Relaxed surfaces of CdS2Sr2F2 (P42/nmc)

Miller indices refer to the conventional cell with roughly a = 4.0 Å, c = 18.0 Å. A slab's termination, or an adsorbate's site, needn't be the most stable one. Unless it was free, the lattice is the bulk crystal's, which may come from another functional.

A (104) slab (8 Cd, 16 F, 16 S and 16 Sr atoms), relaxed in r2SCAN:
56
Lattice="3.9695 0 0 0 24.2151 0 0 0 25.9165" pbc="T T F"
F 0 3.424 7.538
F 0 15.459 7.727
S 0 6.933 8.119
Cd 0 21.298 8.079
S 0 18.913 8.211
Sr 0 1.211 8.333
S 1.985 22.91 8.43
Sr 1.985 4.743 8.485
Sr 0 13.016 8.477
Sr 1.985 16.543 8.664
Cd 1.985 8.328 8.881
S 1.985 10.846 8.869
F 1.985 2.188 9.141
F 1.985 14.196 9.236
F 0 0.819 10.663
F 0 13.012 10.833
Cd 0 18.943 10.763
S 0 4.279 11.057
Sr 0 10.519 11.241
S 0 16.476 11.205
Sr 0 22.683 11.309
Sr 1.985 2.038 11.668
S 1.985 8.118 11.713
Sr 1.985 14.022 11.798
S 1.985 20.348 11.77
Cd 1.985 5.659 12.07
F 1.985 11.638 12.228
F 1.985 23.793 12.184
F 0 10.369 13.689
F 0 22.429 13.732
Cd 0 16.348 13.847
S 0 1.659 14.147
Sr 0 7.985 14.118
S 0 13.889 14.203
Sr 0 19.969 14.249
Sr 1.985 23.539 14.608
S 1.985 5.531 14.712
Sr 1.985 11.488 14.675
S 1.985 17.728 14.86
F 1.985 8.995 15.084
Cd 1.985 3.064 15.153
F 1.985 21.188 15.254
F 0 7.811 16.68
F 0 19.819 16.775
S 0 11.161 17.048
Cd 0 13.679 17.036
Sr 0 5.464 17.252
Sr 1.985 8.991 17.44
Sr 0 17.264 17.432
S 0 23.312 17.486
Sr 1.985 20.796 17.584
S 1.985 3.094 17.705
Cd 1.985 0.709 17.838
S 1.985 15.075 17.797
F 1.985 6.548 18.19
F 1.985 18.583 18.378

A (103) slab (8 Cd, 16 F, 16 S and 16 Sr atoms), relaxed in r2SCAN:
56
Lattice="3.9695 0 0 0 21.819 0 0 0 28.6255" pbc="T T F"
Sr 0 8.752 7.891
F 1.985 10.046 8.134
F 0 21.222 8.324
S 0 2.914 8.465
S 1.985 6.796 8.7
Sr 1.985 0.808 9.117
Cd 1.985 4.331 9.151
Sr 0 19.156 9.428
Cd 0 15.113 9.687
S 1.985 16.742 9.82
F 1.985 20.247 10.1
F 0 9.33 10.162
S 0 12.786 10.161
Sr 1.985 10.516 10.811
Sr 0 6.919 11.084
S 0 0.76 11.72
F 1.985 8.258 11.822
F 0 19.107 11.788
S 1.985 4.652 11.905
Cd 1.985 2.246 12.581
Sr 1.985 20.448 12.624
Cd 0 13.121 12.683
Sr 0 16.871 12.742
S 0 10.743 13.443
F 0 7.174 13.511
S 1.985 14.644 13.504
F 1.985 18.087 13.454
Sr 1.985 8.387 14.272
Sr 0 4.843 14.354
F 1.985 6.056 15.114
S 0 20.405 15.122
S 1.985 2.488 15.183
F 0 16.963 15.172
Cd 1.985 0.109 15.942
Sr 1.985 18.179 15.884
Cd 0 10.984 16.044
Sr 0 14.601 16.002
S 0 8.578 16.721
F 0 4.972 16.804
F 1.985 15.942 16.838
S 1.985 12.47 16.906
Sr 1.985 6.311 17.542
Sr 0 2.714 17.814
S 1.985 0.444 18.465
F 1.985 3.9 18.464
F 0 14.802 18.526
S 0 18.307 18.806
Cd 1.985 19.936 18.939
Sr 1.985 15.893 19.198
Cd 0 8.899 19.475
Sr 0 12.422 19.508
S 0 6.434 19.926
S 1.985 10.316 20.161
F 1.985 13.827 20.302
F 0 3.184 20.491
Sr 1.985 4.478 20.735

A (112) slab (16 Cd, 32 F, 32 S and 32 Sr atoms), relaxed in r2SCAN:
112
Lattice="11.2274 0 0 0 19.1252 0 0 0 26.1329" pbc="T T F"
Sr 4.42 6.335 8.308
Sr 9.922 6.273 8.261
Sr 1.306 15.836 8.261
Sr 6.807 15.898 8.308
S 7.193 7.451 8.426
S 4.034 17.014 8.426
S 1.556 7.593 8.593
S 9.672 17.155 8.593
F 0.021 4.458 8.925
F 3.035 4.52 8.938
F 5.657 4.454 8.89
F 8.624 4.478 8.935
F 2.604 14.041 8.935
F 5.571 14.016 8.89
F 11.207 14.02 8.925
F 8.193 14.083 8.938
S 1.511 1.172 9.575
S 7.126 1.361 9.598
S 9.716 10.735 9.575
S 4.102 10.924 9.598
Sr 4.354 2.676 9.836
Sr 6.873 12.238 9.836
Sr 9.861 2.684 9.862
Sr 1.367 12.247 9.862
Cd 0.044 8.889 10.104
Cd 11.184 18.452 10.104
Cd 8.024 8.853 10.239
Cd 3.203 18.416 10.239
Cd 3.181 8.819 10.341
Cd 8.047 18.382 10.341
Sr 1.501 5.235 10.639
Sr 7.109 5.27 10.605
Sr 4.119 14.832 10.605
Sr 9.727 14.798 10.639
S 4.299 6.724 11.237
S 9.88 6.906 11.222
S 6.929 16.286 11.237
S 1.348 16.469 11.222
F 2.882 3.506 11.67
F 0.028 3.559 11.698
F 5.636 3.642 11.704
F 8.495 3.601 11.719
F 8.345 13.068 11.67
F 11.2 13.122 11.698
F 2.732 13.164 11.719
F 5.591 13.205 11.704
S 9.825 0.264 12.172
S 4.233 0.444 12.242
S 1.403 9.826 12.172
S 6.994 10.007 12.242
Sr 1.43 1.765 12.633
Sr 6.998 1.822 12.586
Sr 9.797 11.328 12.633
Sr 4.229 11.384 12.586
Cd 5.708 7.979 12.917
Cd 5.519 17.542 12.917
Cd 0.094 7.851 13.216
Cd 11.133 17.413 13.216
Sr 9.843 4.445 13.546
Sr 4.183 4.502 13.5
Sr 1.384 14.008 13.546
Sr 7.044 14.064 13.5
S 1.38 5.823 13.891
S 9.847 15.385 13.891
S 7.017 6.003 13.961
S 4.211 15.566 13.961
F 11.205 2.625 14.429
F 5.586 2.708 14.434
F 8.346 2.666 14.414
F 0.022 12.187 14.429
F 2.882 12.229 14.414
F 5.642 12.271 14.434
F 2.732 2.761 14.463
F 8.496 12.324 14.463
S 4.266 8.924 14.911
S 9.913 9.106 14.896
S 6.961 18.486 14.911
S 1.315 18.668 14.896
Sr 4.113 1.032 15.493
Sr 9.732 0.997 15.528
Sr 1.495 10.56 15.528
Sr 7.114 10.594 15.493
Cd 8.794 7.01 15.792
Cd 2.433 16.573 15.792
Cd 2.41 6.976 15.894
Cd 8.817 16.539 15.894
Cd 5.657 6.94 16.029
Cd 5.57 16.503 16.029
Sr 1.26 3.591 16.296
Sr 6.98 3.583 16.271
Sr 4.247 13.146 16.271
Sr 9.968 13.154 16.296
S 9.716 4.906 16.534
S 1.512 14.469 16.534
S 4.102 5.095 16.558
S 7.125 14.657 16.558
F 2.579 1.747 17.195
F 5.593 1.809 17.208
F 8.217 1.789 17.198
F 11.184 1.813 17.243
F 8.649 11.31 17.195
F 0.043 11.376 17.243
F 3.01 11.351 17.198
F 5.634 11.372 17.208
S 7.169 8.237 17.54
S 4.058 17.799 17.54
S 1.58 8.378 17.707
S 9.648 17.941 17.707
Sr 10.034 9.494 17.825
Sr 1.194 19.057 17.825
Sr 4.308 9.557 17.872
Sr 6.919 19.119 17.872

A (114) slab (10 Cd, 20 F, 20 S and 20 Sr atoms), relaxed in r2SCAN:
70
Lattice="5.6137 0 0 0 21.4549 0 0 0 25.8405" pbc="T T F"
S 4.059 10.059 7.875
S 4.362 20.787 7.875
Sr 1.59 4.404 7.956
Sr 1.216 15.132 7.956
F 0.23 2.544 8.114
F 2.868 2.485 8.066
F 5.553 13.213 8.066
F 2.577 13.272 8.114
S 4.375 5.582 8.377
Cd 3.407 7.832 8.418
S 4.046 16.31 8.377
Cd 5.014 18.56 8.418
Sr 1.515 0.468 8.493
Sr 1.292 11.196 8.493
Sr 4.329 2.813 9.936
Sr 4.092 13.541 9.936
S 1.434 8.348 10.112
S 1.373 19.076 10.112
F 0.124 0.941 10.529
F 2.845 0.994 10.538
F 2.682 11.668 10.529
F 5.576 11.721 10.538
Cd 0.039 6.277 10.599
Cd 2.768 17.004 10.599
S 1.488 4.185 10.892
S 1.319 14.912 10.892
Sr 4.175 9.791 10.977
Sr 4.245 20.519 10.977
Sr 1.447 1.477 12.503
Sr 1.36 12.204 12.503
S 4.26 7.012 12.604
S 4.16 17.739 12.604
Cd 2.946 4.852 12.92
F 0.018 10.186 12.897
F 2.788 10.246 12.943
Cd 5.474 15.58 12.92
F 2.788 20.913 12.897
F 0.018 20.973 12.943
S 4.26 2.693 13.236
S 4.16 13.42 13.236
Sr 1.447 8.227 13.337
Sr 1.36 18.955 13.337
S 1.488 5.52 14.949
Sr 4.245 10.64 14.863
S 1.319 16.247 14.949
Sr 4.175 21.368 14.863
Cd 0.039 3.427 15.241
Cd 2.768 14.155 15.241
F 2.845 8.71 15.303
F 0.124 8.763 15.312
F 5.576 19.438 15.303
F 2.682 19.491 15.312
S 1.434 1.356 15.728
S 1.373 12.083 15.728
Sr 4.329 6.891 15.904
Sr 4.092 17.619 15.904
Sr 1.515 9.236 17.347
Sr 1.292 19.964 17.347
Cd 3.407 1.872 17.422
Cd 5.014 12.599 17.422
S 4.375 4.122 17.463
S 4.046 14.85 17.463
F 0.23 7.16 17.727
F 2.577 17.887 17.727
F 2.868 7.219 17.774
F 5.553 17.946 17.774
Sr 1.59 5.3 17.885
Sr 1.216 16.028 17.885
S 4.362 10.372 17.965
S 4.059 21.1 17.965
